Relaxed point defects in TeSe2Mg3 (Cmcm)

Each is one defect in a periodic cell, named by the atoms that it adds and removes. Nearby atoms may have rearranged, and its site needn't be the most stable one. Unless it was free, the lattice is the bulk crystal's, which may come from another functional.

Mg in place of one Te atom (Mg37Se24Te11, charge +4), loosely relaxed in r2SCAN+rVV10:
72
Lattice="-11.8752 0 0 -5.9376 -10.3115 0 0 0 13.07" pbc="T T T"
Se -9.914 -3.356 0.007
Se -1.961 -3.352 0.034
Se -5.938 -3.417 0.067
Se -11.867 -6.599 0.647
Mg -14.175 -5.663 1.212
Mg -9.558 -5.668 1.199
Mg -5.935 -5.842 1.453
Mg -7.914 -2.232 1.641
Mg -3.955 -2.228 1.645
Mg -11.876 -2.091 1.563
Mg -11.878 -9.28 1.68
Mg -15.875 -9.078 1.66
Mg -7.871 -9.079 1.663
Se -13.926 -8.097 3.274
Se -9.806 -8.098 3.273
Se -5.924 -7.979 3.265
Mg -11.864 -6.67 3.269
Te -8.018 -4.631 3.259
Te -3.856 -4.639 3.265
Se -9.946 -1.2 3.266
Se -5.931 -1.162 3.26
Se -1.917 -1.184 3.264
Mg -11.872 -9.298 4.85
Mg -15.874 -9.096 4.866
Mg -7.869 -9.094 4.863
Mg -7.91 -2.24 4.885
Mg -3.955 -2.235 4.882
Mg -11.875 -2.099 4.965
Mg -5.934 -5.847 5.072
Mg -14.173 -5.695 5.306
Mg -9.554 -5.697 5.311
Se -11.862 -6.625 5.908
Se -9.911 -3.372 6.51
Se -5.938 -3.427 6.453
Se -1.955 -3.371 6.482
Te -13.854 -10.279 6.562
Te -9.892 -10.273 6.559
Te -5.936 -10.261 6.589
Se -7.844 -6.913 6.652
Se -4.011 -6.902 6.651
Mg -11.877 -4.377 8.055
Mg -7.883 -4.426 8.068
Mg -4.002 -4.423 8.068
Mg -5.938 -1.208 8.245
Mg -1.984 -1.214 8.249
Mg -13.996 -8.095 8.281
Mg -9.762 -8.09 8.274
Mg -5.936 -8.011 8.257
Mg -9.893 -1.221 8.25
Se -15.882 -9.211 9.798
Se -7.883 -9.217 9.795
Se -11.883 -9.097 9.8
Te -13.813 -5.671 9.798
Te -9.945 -5.681 9.8
Te -5.945 -5.618 9.795
Se -11.886 -2.288 9.795
Se -7.92 -2.284 9.796
Se -3.96 -2.281 9.794
Mg -14.004 -8.098 11.305
Mg -9.746 -8.099 11.303
Mg -5.937 -8.006 11.335
Mg -9.892 -1.21 11.339
Mg -1.988 -1.201 11.342
Mg -5.94 -1.21 11.358
Mg -11.879 -4.367 11.536
Mg -7.883 -4.42 11.521
Mg -4.003 -4.418 11.521
Se -7.848 -6.909 12.944
Se -4.007 -6.895 12.948
Te -13.856 -10.265 13.041
Te -9.9 -10.259 13.042
Te -5.936 -10.25 13.003

Mg in place of one Te atom (Mg37Se24Te11, charge -2), relaxed in r2SCAN+rVV10:
72
Lattice="-11.8752 0 0 -5.9376 -10.3115 0 0 0 13.07" pbc="T T T"
Se -15.804 -6.874 0.002
Se -7.941 -6.875 0.012
Se -5.948 -3.441 0.028
Te -11.868 -0.003 0.027
Mg -13.653 -5.813 1.332
Mg -10.098 -5.849 1.446
Mg -5.916 -5.781 1.514
Mg -11.862 -9.092 1.72
Mg -15.784 -9.044 1.708
Mg -7.948 -9.045 1.714
Mg -7.942 -2.272 1.668
Mg -3.915 -2.259 1.673
Mg -11.914 -2.268 1.791
Se -9.786 -0.976 3.245
Se -2.065 -0.945 3.247
Se -13.779 -7.969 3.277
Se -9.917 -8.005 3.276
Se -5.906 -7.939 3.265
Mg -11.908 -4.604 3.268
Te -8.017 -4.636 3.263
Te -3.734 -4.631 3.263
Se -5.918 -1.152 3.263
Mg -11.896 -2.272 4.732
Mg -15.784 -9.05 4.805
Mg -11.866 -9.094 4.828
Mg -7.947 -9.051 4.804
Mg -7.94 -2.269 4.847
Mg -3.911 -2.263 4.844
Mg -5.914 -5.786 5.015
Mg -10.113 -5.854 5.086
Mg -13.643 -5.839 5.19
Se -15.808 -6.878 6.531
Se -7.937 -6.875 6.52
Se -5.935 -3.433 6.498
Te -11.873 -0.009 6.482
Te -7.925 -0.025 6.538
Te -3.96 -0.024 6.543
Se -9.875 -3.413 6.573
Se -2.009 -3.404 6.611
Se -11.863 -7.03 6.768
Mg -11.874 -4.495 8.017
Mg -7.931 -4.484 8.004
Mg -3.968 -4.471 8.03
Mg -13.861 -8.096 8.235
Mg -9.879 -8.086 8.228
Mg -5.941 -8.043 8.151
Mg -9.909 -1.267 8.224
Mg -1.975 -1.255 8.227
Mg -5.944 -1.237 8.234
Se -11.887 -9.288 9.788
Se -15.856 -9.21 9.801
Se -7.915 -9.209 9.797
Te -13.88 -5.692 9.8
Te -9.893 -5.687 9.799
Te -5.955 -5.693 9.795
Se -11.881 -2.318 9.798
Se -7.908 -2.315 9.799
Se -3.996 -2.312 9.801
Mg -13.851 -8.096 11.359
Mg -9.895 -8.084 11.363
Mg -5.941 -8.041 11.437
Mg -9.9 -1.255 11.378
Mg -5.941 -1.231 11.353
Mg -1.977 -1.241 11.364
Mg -11.875 -4.494 11.581
Mg -7.939 -4.478 11.587
Mg -3.974 -4.467 11.559
Se -11.866 -7.017 12.845
Se -9.887 -3.403 13.025
Se -2.021 -3.387 12.976
Te -7.901 -0.013 13.061
Te -3.966 -0.01 13.05

Mg in place of one Te atom (Mg37Se24Te11, charge +3, atomic moments summing to 0.3 μB), relaxed in r2SCAN+rVV10:
72
Lattice="-11.8752 0 0 -5.9376 -10.3115 0 0 0 13.07" pbc="T T T"
Se -9.904 -3.373 0.009
Se -5.94 -3.412 0.048
Se -1.971 -3.378 0.036
Se -11.862 -6.695 0.384
Mg -14.123 -5.704 1.244
Mg -9.607 -5.696 1.215
Mg -5.932 -5.825 1.462
Mg -11.877 -2.18 1.598
Mg -11.866 -9.209 1.682
Mg -15.875 -9.076 1.666
Mg -7.873 -9.082 1.667
Mg -7.908 -2.234 1.652
Mg -3.962 -2.231 1.656
Mg -11.855 -6.364 3.217
Se -13.86 -7.997 3.273
Se -9.87 -8.013 3.272
Se -5.929 -7.979 3.264
Te -7.991 -4.638 3.26
Te -3.886 -4.629 3.265
Se -9.922 -1.172 3.268
Se -1.94 -1.162 3.266
Se -5.931 -1.12 3.263
Mg -11.866 -9.205 4.854
Mg -15.872 -9.08 4.867
Mg -7.874 -9.083 4.865
Mg -11.876 -2.191 4.93
Mg -7.906 -2.239 4.878
Mg -3.959 -2.236 4.875
Mg -5.932 -5.826 5.065
Mg -14.089 -5.733 5.269
Mg -9.64 -5.718 5.292
Se -11.86 -6.74 6.22
Te -13.855 -10.275 6.546
Te -9.89 -10.281 6.546
Se -9.906 -3.388 6.512
Se -5.941 -3.417 6.472
Se -1.963 -3.396 6.487
Te -5.935 -10.288 6.565
Se -7.849 -6.909 6.621
Se -4.007 -6.9 6.623
Mg -11.878 -4.441 8.04
Mg -7.884 -4.445 8.062
Mg -3.999 -4.446 8.058
Mg -13.926 -8.052 8.241
Mg -9.842 -8.05 8.233
Mg -5.941 -8.041 8.24
Mg -9.901 -1.208 8.248
Mg -5.939 -1.212 8.237
Mg -1.976 -1.206 8.248
Se -15.864 -9.203 9.79
Se -7.907 -9.203 9.788
Se -11.887 -9.111 9.811
Te -13.836 -5.664 9.807
Te -9.922 -5.669 9.808
Te -5.943 -5.648 9.794
Se -11.884 -2.303 9.796
Se -7.923 -2.284 9.796
Se -3.96 -2.287 9.792
Mg -13.958 -8.071 11.333
Mg -9.808 -8.07 11.338
Mg -5.94 -8.048 11.34
Mg -9.898 -1.201 11.34
Mg -1.978 -1.196 11.339
Mg -5.94 -1.205 11.359
Mg -7.878 -4.438 11.525
Mg -4.004 -4.439 11.529
Mg -11.879 -4.428 11.561
Te -5.934 -10.286 13.03
Se -7.842 -6.917 12.965
Se -4.011 -6.903 12.969
Te -13.857 -10.266 13.059
Te -9.891 -10.273 13.053

Mg in place of one Te atom (Mg37Se24Te11, charge +1, atomic moments summing to 0.3 μB), relaxed in r2SCAN+rVV10:
72
Lattice="-11.8752 0 0 -5.9376 -10.3115 0 0 0 13.07" pbc="T T T"
Te -13.857 -10.289 0.02
Te -9.897 -10.296 0.015
Se -5.945 -3.427 0.038
Te -11.871 -0.039 0.012
Mg -13.94 -5.805 1.237
Mg -9.781 -5.822 1.23
Mg -5.932 -5.807 1.482
Mg -11.879 -2.348 1.633
Mg -15.848 -9.065 1.686
Mg -7.9 -9.073 1.688
Mg -11.867 -9.049 1.7
Mg -7.907 -2.254 1.665
Mg -3.957 -2.252 1.673
Se -5.927 -7.976 3.261
Se -13.784 -7.857 3.258
Se -9.936 -7.874 3.253
Mg -11.868 -5.035 3.264
Te -8.023 -4.646 3.259
Te -3.841 -4.645 3.267
Se -9.901 -1.153 3.268
Se -5.926 -1.104 3.262
Se -1.953 -1.145 3.269
Mg -15.847 -9.067 4.838
Mg -7.901 -9.07 4.834
Mg -11.868 -9.047 4.823
Mg -11.87 -2.319 4.887
Mg -7.906 -2.255 4.86
Mg -3.955 -2.252 4.855
Mg -5.934 -5.813 5.043
Mg -13.929 -5.824 5.292
Mg -9.809 -5.821 5.295
Te -13.858 -10.291 6.505
Te -9.896 -10.292 6.508
Se -9.887 -3.412 6.546
Se -5.943 -3.428 6.482
Se -1.983 -3.417 6.54
Te -11.873 -0.029 6.52
Se -11.869 -6.9 6.613
Se -7.866 -6.917 6.584
Se -3.995 -6.911 6.586
Mg -7.899 -4.465 8.047
Mg -3.992 -4.464 8.047
Mg -11.873 -4.466 8.058
Mg -13.851 -8.069 8.234
Mg -9.904 -8.069 8.232
Mg -5.937 -8.085 8.218
Mg -9.892 -1.219 8.24
Mg -5.944 -1.214 8.225
Mg -1.987 -1.218 8.236
Se -15.842 -9.214 9.8
Se -11.884 -9.215 9.807
Se -7.925 -9.214 9.797
Te -13.87 -5.672 9.799
Te -9.887 -5.683 9.799
Te -5.953 -5.682 9.795
Se -11.883 -2.302 9.796
Se -7.906 -2.294 9.795
Se -3.981 -2.295 9.789
Mg -13.849 -8.062 11.371
Mg -9.899 -8.066 11.371
Mg -5.933 -8.091 11.379
Mg -9.891 -1.22 11.354
Mg -5.943 -1.217 11.369
Mg -1.988 -1.215 11.351
Mg -11.874 -4.462 11.537
Mg -7.897 -4.466 11.543
Mg -3.996 -4.464 11.54
Se -11.864 -6.877 13.009
Se -7.857 -6.922 13.001
Se -3.995 -6.91 13.01
Se -9.883 -3.415 13.045
Se -2.001 -3.411 13.04

Mg in place of one Te atom (Mg37Se24Te11, charge -1, atomic moments summing to 0.3 μB), relaxed in r2SCAN+rVV10:
72
Lattice="-11.8752 0 0 -5.9376 -10.3115 0 0 0 13.07" pbc="T T T"
Se -5.948 -3.441 0.035
Te -11.871 -0.005 0.029
Te -7.914 -0.006 0.009
Mg -13.729 -5.793 1.273
Mg -10.019 -5.821 1.372
Mg -5.921 -5.794 1.504
Mg -15.805 -9.052 1.708
Mg -11.861 -9.077 1.711
Mg -7.934 -9.061 1.712
Mg -11.899 -2.331 1.69
Mg -7.935 -2.279 1.668
Mg -3.928 -2.265 1.672
Se -9.912 -7.974 3.263
Se -5.913 -7.956 3.263
Se -13.778 -7.941 3.265
Mg -11.926 -4.721 3.266
Te -8.015 -4.643 3.264
Te -3.755 -4.637 3.261
Se -9.859 -1.073 3.26
Se -5.922 -1.141 3.263
Se -1.992 -1.049 3.26
Mg -15.802 -9.055 4.814
Mg -11.862 -9.081 4.822
Mg -7.933 -9.062 4.811
Mg -11.887 -2.321 4.83
Mg -3.923 -2.269 4.85
Mg -7.932 -2.277 4.854
Mg -5.917 -5.799 5.021
Mg -13.718 -5.814 5.249
Mg -10.034 -5.824 5.155
Se -15.817 -6.882 6.544
Se -7.925 -6.878 6.531
Se -5.936 -3.437 6.49
Te -11.872 -0.002 6.497
Te -7.922 -0.01 6.518
Te -3.957 -0.014 6.525
Se -9.879 -3.406 6.581
Se -2.004 -3.394 6.615
Se -11.857 -7 6.734
Mg -11.873 -4.485 8.042
Mg -7.922 -4.476 8.021
Mg -3.976 -4.465 8.042
Mg -13.855 -8.089 8.235
Mg -9.884 -8.084 8.227
Mg -5.94 -8.04 8.169
Mg -9.901 -1.246 8.232
Mg -5.942 -1.226 8.231
Mg -1.98 -1.236 8.234
Se -11.887 -9.27 9.795
Se -15.855 -9.208 9.8
Se -7.915 -9.204 9.797
Te -13.871 -5.685 9.8
Te -9.893 -5.689 9.799
Te -5.958 -5.684 9.796
Se -11.881 -2.3 9.796
Se -7.899 -2.303 9.798
Se -3.998 -2.303 9.8
Mg -13.852 -8.088 11.362
Mg -9.892 -8.081 11.367
Mg -5.941 -8.041 11.425
Mg -9.899 -1.239 11.365
Mg -5.942 -1.225 11.361
Mg -1.983 -1.226 11.355
Mg -3.982 -4.462 11.549
Mg -11.875 -4.481 11.554
Mg -7.926 -4.473 11.571
Se -11.86 -6.984 12.872
Se -9.887 -3.399 13.014
Se -2.018 -3.381 12.971
Se -15.82 -6.877 13.054
Se -7.925 -6.878 13.062
Te -3.962 -0.005 13.068

One Mg vacancy (Mg95Se64Te32, charge -2), relaxed in r2SCAN+rVV10:
191
Lattice="7.9168 0 -13.07 -7.9168 0 -13.07 0 20.6229 0" pbc="T T T"
Te 0 20.619 -26.135
Mg 0.001 4.488 -24.663
Mg 0 18.319 -24.479
Se 0 2.296 -22.872
Te 0.001 15.959 -22.866
Se -1.976 19.493 -22.872
Se 1.977 19.493 -22.871
Se 0.001 8.994 -22.84
Mg 0.001 11.375 -21.825
Mg -1.977 1.22 -21.313
Mg 1.977 1.22 -21.313
Mg -1.952 8.011 -21.264
Mg 1.956 8.011 -21.264
Mg 0 18.328 -21.272
Mg 0.001 4.489 -21.089
Mg -1.987 14.719 -21.105
Mg 1.987 14.719 -21.106
Se -1.978 3.413 -19.584
Se 1.979 3.413 -19.583
Se 0 6.849 -19.577
Te -1.939 10.325 -19.637
Te 1.938 10.327 -19.639
Se -3.982 13.757 -19.559
Se 0 13.775 -19.558
Se 3.982 13.757 -19.559
Se -1.99 17.207 -19.624
Se 1.99 17.208 -19.625
Te 0 20.618 -19.605
Mg -0.001 16.093 -18.155
Mg -1.98 5.839 -18.092
Mg 1.981 5.839 -18.093
Mg -3.961 16.128 -18.122
Mg 3.959 16.128 -18.122
Mg -1.954 12.588 -17.956
Mg 1.953 12.589 -17.956
Mg -3.958 2.273 -17.936
Mg 0 2.275 -17.934
Mg 3.959 2.273 -17.936
Mg -3.92 9.127 -17.905
Mg 0.001 9.105 -17.897
Mg 3.919 9.128 -17.906
Mg -1.979 19.375 -17.907
Mg 1.98 19.375 -17.907
Se -3.95 11.458 -16.354
Se 3.949 11.458 -16.355
Se -5.935 1.126 -16.338
Se -1.98 1.125 -16.34
Se 1.98 1.126 -16.34
Te -3.96 4.648 -16.333
Te 0.001 4.645 -16.317
Te 3.959 4.648 -16.333
Se -1.986 8.026 -16.318
Se 1.988 8.027 -16.318
Se 0 11.445 -16.322
Te -1.981 14.966 -16.33
Te 1.978 14.967 -16.329
Se -3.957 18.322 -16.339
Se 0 18.316 -16.345
Se 3.958 18.322 -16.339
Mg 0 9.105 -14.766
Mg -5.936 19.377 -14.768
Mg -1.976 19.384 -14.782
Mg 1.977 19.384 -14.782
Mg 5.937 19.376 -14.767
Mg -3.956 2.273 -14.74
Mg 0 2.273 -14.737
Mg 3.958 2.273 -14.739
Mg -4.019 9.143 -14.745
Mg 4.02 9.144 -14.745
Mg -5.998 12.59 -14.691
Mg -1.999 12.581 -14.745
Mg 1.998 12.582 -14.745
Mg 5.999 12.591 -14.69
Mg -5.937 5.846 -14.562
Mg 5.938 5.847 -14.563
Mg -0.001 16.128 -14.558
Mg -1.982 5.85 -14.549
Mg 1.983 5.85 -14.548
Mg -3.969 16.12 -14.541
Mg 3.969 16.12 -14.54
Te -3.953 0.003 -13.071
Te 0.001 -0.001 -13.074
Te 3.953 0.003 -13.071
Se -5.935 3.41 -13.091
Se -1.974 3.417 -13.082
Se 1.976 3.417 -13.082
Se 5.937 3.41 -13.091
Se -7.916 6.853 -13.067
Te -5.956 10.304 -13.076
Te -1.972 10.321 -13.052
Te 1.973 10.321 -13.053
Te 5.956 10.304 -13.076
Se -3.953 13.742 -13.093
Se 0 13.744 -13.09
Se 3.953 13.742 -13.093
Se -5.923 17.227 -13.052
Se -1.975 17.206 -13.059
Se 1.974 17.207 -13.059
Se 5.923 17.227 -13.052
Se -3.956 6.868 -13.047
Se 0.001 6.89 -13.043
Se 3.957 6.868 -13.047
Mg -3.957 4.489 -11.593
Mg 0.001 4.494 -11.589
Mg 3.959 4.489 -11.593
Mg -5.983 14.68 -11.564
Mg 5.983 14.677 -11.563
Mg -1.986 14.78 -11.579
Mg 1.986 14.78 -11.579
Mg -5.938 1.22 -11.363
Mg -1.977 1.224 -11.362
Mg 1.978 1.223 -11.362
Mg 5.938 1.221 -11.364
Mg -1.998 8.048 -11.392
Mg 2.001 8.048 -11.392
Mg -5.961 8.072 -11.396
Mg 5.964 8.072 -11.396
Mg -4.029 11.519 -11.363
Mg 0 11.545 -11.363
Mg 4.029 11.518 -11.363
Mg -3.967 18.337 -11.409
Mg 0 18.343 -11.405
Mg 3.968 18.337 -11.409
Se -3.956 2.294 -9.802
Se 0 2.303 -9.802
Se 3.957 2.294 -9.802
Te -5.929 5.638 -9.81
Te 5.931 5.638 -9.81
Te -1.975 5.657 -9.798
Te 1.977 5.658 -9.799
Se -3.961 9.166 -9.793
Se 0.001 9.176 -9.798
Se 3.963 9.166 -9.793
Se -5.862 12.632 -9.761
Se -1.973 12.607 -9.808
Se 1.973 12.606 -9.808
Se 5.861 12.631 -9.759
Te -3.964 15.974 -9.814
Te 0.001 15.975 -9.806
Te 3.966 15.974 -9.813
Se -1.978 19.496 -9.805
Se 1.979 19.496 -9.805
Mg -1.979 1.224 -8.245
Mg 1.979 1.224 -8.245
Mg -1.989 8.047 -8.208
Mg 1.993 8.047 -8.208
Mg 0 11.548 -8.246
Mg -3.969 11.573 -8.233
Mg 3.969 11.573 -8.233
Mg -3.961 18.333 -8.208
Mg 0 18.345 -8.205
Mg 3.962 18.333 -8.208
Mg -3.963 4.487 -8.017
Mg 0.001 4.493 -8.013
Mg 3.965 4.487 -8.017
Mg -1.984 14.785 -8.034
Mg 1.984 14.785 -8.034
Se 0.001 6.886 -6.56
Se -1.975 17.211 -6.554
Se 1.974 17.211 -6.554
Te -3.955 -0.001 -6.539
Te 0 0.004 -6.537
Te 3.956 -0.001 -6.539
Se -1.98 3.421 -6.52
Se 1.981 3.421 -6.519
Se -3.966 6.88 -6.547
Se 3.966 6.879 -6.547
Te -1.983 10.318 -6.54
Te 1.983 10.318 -6.54
Se 0 13.745 -6.522
Mg -1.979 5.849 -5.045
Mg 1.98 5.849 -5.045
Mg 0 16.128 -5.047
Mg 0 2.274 -4.865
Mg 0 9.099 -4.821
Mg -1.989 12.589 -4.848
Mg 1.987 12.589 -4.849
Mg -1.978 19.389 -4.825
Mg 1.978 19.389 -4.825
Se -1.981 1.126 -3.268
Te 0 4.644 -3.273
Se -1.979 8.011 -3.291
Se 1.98 8.01 -3.291
Se 0 11.45 -3.292
Te -1.986 14.973 -3.28
Te 1.985 14.972 -3.281
Se 0 18.322 -3.267
Mg 0.001 2.272 -1.669
Mg 0 9.115 -1.677
Mg 0 16.117 -1.468
Se 0 13.85 -0.109
